Relaxed crystal structures

Cu3AuSn (P213), relaxed in r2SCAN:
{"group": "P2_13", "cell": {"a": 6.791}, "sites": [["Cu", "12b", 0.1085, 0.119, 0.8536], ["Au", "4a", 0.5148, 0.5148, 0.5148], ["Sn", "4a", 0.2535, 0.2535, 0.2535]]}

Y6Cu16Zn7 (Fm-3m), relaxed in r2SCAN:
{"group": "Fm-3m", "cell": {"a": 12.208}, "sites": [["Y", "24e", 0.2153, 0, 0], ["Cu", "32f", 0.174, 0.174, 0.174], ["Cu", "32f", 0.3769, 0.3769, 0.3769], ["Zn", "24d", 0, 0.25, 0.25], ["Zn", "4b", 0.5, 0.5, 0.5]]}

La6Cu16Al7 (Fm-3m), relaxed in r2SCAN:
{"group": "Fm-3m", "cell": {"a": 12.672}, "sites": [["La", "24e", 0.2199, 0, 0], ["Cu", "32f", 0.1769, 0.1769, 0.1769], ["Cu", "32f", 0.3738, 0.3738, 0.3738], ["Al", "24d", 0, 0.25, 0.25], ["Al", "4b", 0.5, 0.5, 0.5]]}

La6Cu16InAl6 (Fm-3m), relaxed in r2SCAN:
{"group": "Fm-3m", "cell": {"a": 12.744}, "sites": [["La", "24e", 0.2195, 0, 0], ["Cu", "32f", 0.1761, 0.1761, 0.1761], ["Cu", "32f", 0.3689, 0.3689, 0.3689], ["Al", "24d", 0, 0.25, 0.25], ["In", "4b", 0.5, 0.5, 0.5]]}

Ca3La3Cu16Al7 (R3m), relaxed in r2SCAN:
{"group": "R3m", "cell": {"a": 8.839, "c": 21.645}, "sites": [["La", "9b", 0.1438, 0.8562, 0.0727], ["Ca", "9b", 0.8562, 0.1438, 0.9288], ["Cu", "3a", 0, 0, 0.1776], ["Cu", "3a", 0, 0, 0.8259], ["Cu", "9b", 0.7643, 0.2357, 0.0596], ["Cu", "9b", 0.235, 0.765, 0.9422], ["Cu", "3a", 0, 0, 0.3757], ["Cu", "3a", 0, 0, 0.6252], ["Cu", "9b", 0.5017, 0.4983, 0.1279], ["Cu", "9b", 0.5008, 0.4992, 0.8778], ["Al", "3a", 0, 0, 0.5026], ["Al", "9b", 0.8325, 0.1675, 0.1696], ["Al", "9b", 0.503, 0.497, -0.0007]]}

Ca5LaCu16Al7 (I4mm), relaxed in r2SCAN:
{"group": "I4mm", "cell": {"a": 8.796, "c": 12.354}, "sites": [["La", "2a", 0, 0, 0.2144], ["Ca", "2a", 0, 0, 0.7831], ["Ca", "8c", 0.2179, 0.2179, -0.0007], ["Cu", "8d", 0.3513, 0, 0.1757], ["Cu", "8d", 0.3499, 0, 0.8247], ["Cu", "8d", 0.2526, 0, 0.3777], ["Cu", "8d", 0.2512, 0, 0.6243], ["Al", "2a", 0, 0, 0.5014], ["Al", "4b", 0, 0.5, 0.0008], ["Al", "8c", 0.2523, 0.2523, 0.2491]]}

Ca5LaCu16Al7 (I4mm), relaxed in BEEF-vdW:
{"group": "I4mm", "cell": {"a": 8.924, "c": 12.523}, "sites": [["La", "2a", 0, 0, 0.2141], ["Ca", "2a", 0, 0, 0.7858], ["Ca", "8c", 0.2148, 0.2148, -0.0005], ["Cu", "8d", 0.3487, 0, 0.1743], ["Cu", "8d", 0.3466, 0, 0.826], ["Cu", "8d", 0.2502, 0, 0.3801], ["Cu", "8d", 0.2468, 0, 0.6222], ["Al", "2a", 0, 0, 0.5004], ["Al", "4b", 0, 0.5, 0.0007], ["Al", "8c", 0.252, 0.252, 0.2491]]}

Ca5LaCu16Al7 (P4/mmm), relaxed in r2SCAN:
{"group": "P4/mmm", "cell": {"a": 8.799, "c": 12.326}, "sites": [["La", "2g", 0, 0, 0.212], ["Ca", "4j", 0.2171, 0.2171, 0], ["Ca", "2h", 0.5, 0.5, 0.2836], ["Ca", "4k", 0.2851, 0.2851, 0.5], ["Cu", "8s", 0.3519, 0, 0.1759], ["Cu", "8t", 0.1501, 0.5, 0.3239], ["Cu", "8s", 0.2528, 0, 0.3785], ["Cu", "8t", 0.2493, 0.5, 0.1234], ["Al", "1b", 0, 0, 0.5], ["Al", "1c", 0.5, 0.5, 0], ["Al", "2f", 0, 0.5, 0], ["Al", "2e", 0, 0.5, 0.5], ["Al", "8r", 0.2524, 0.2524, 0.2493]]}

Ca5LaCu16Al7 (Cm), relaxed in r2SCAN:
{"group": "Cm", "cell": {"a": 8.758, "b": 5.314, "c": 21.427, "beta": 97.51}, "sites": [["La", "2a", 0.0313, 0, 0.0996], ["Ca", "2a", 0.0943, 0, 0.2962], ["Ca", "2a", 0.9674, 0, 0.9014], ["Ca", "2a", 0.907, 0, 0.7138], ["Ca", "2a", 0.1631, 0, 0.4697], ["Ca", "2a", 0.841, 0, 0.5396], ["Cu", "2a", 0.369, 0, 0.0989], ["Cu", "2a", 0.6926, 0, 0.099], ["Cu", "2a", 0.431, 0, 0.2961], ["Cu", "2a", 0.7555, 0, 0.2947], ["Cu", "2a", 0.3028, 0, 0.9032], ["Cu", "2a", 0.6331, 0, 0.9036], ["Cu", "2a", 0.2433, 0, 0.7137], ["Cu", "2a", 0.5715, 0, 0.7122], ["Cu", "2a", 0.4989, 0, 0], ["Al", "4b", 0.2492, 0.2501, -0.0003], ["Cu", "2a", 0.5622, 0, 0.1979], ["Al", "4b", 0.3132, 0.2495, 0.199], ["Al", "2a", 0.6256, 0, 0.3933], ["Cu", "4b", 0.3777, 0.2569, 0.3908], ["Al", "2a", 0.4388, 0, 0.8081], ["Cu", "4b", 0.1877, 0.2508, 0.8078], ["Al", "2a", 0.3753, 0, 0.6165], ["Cu", "4b", 0.1239, 0.2438, 0.6184]]}
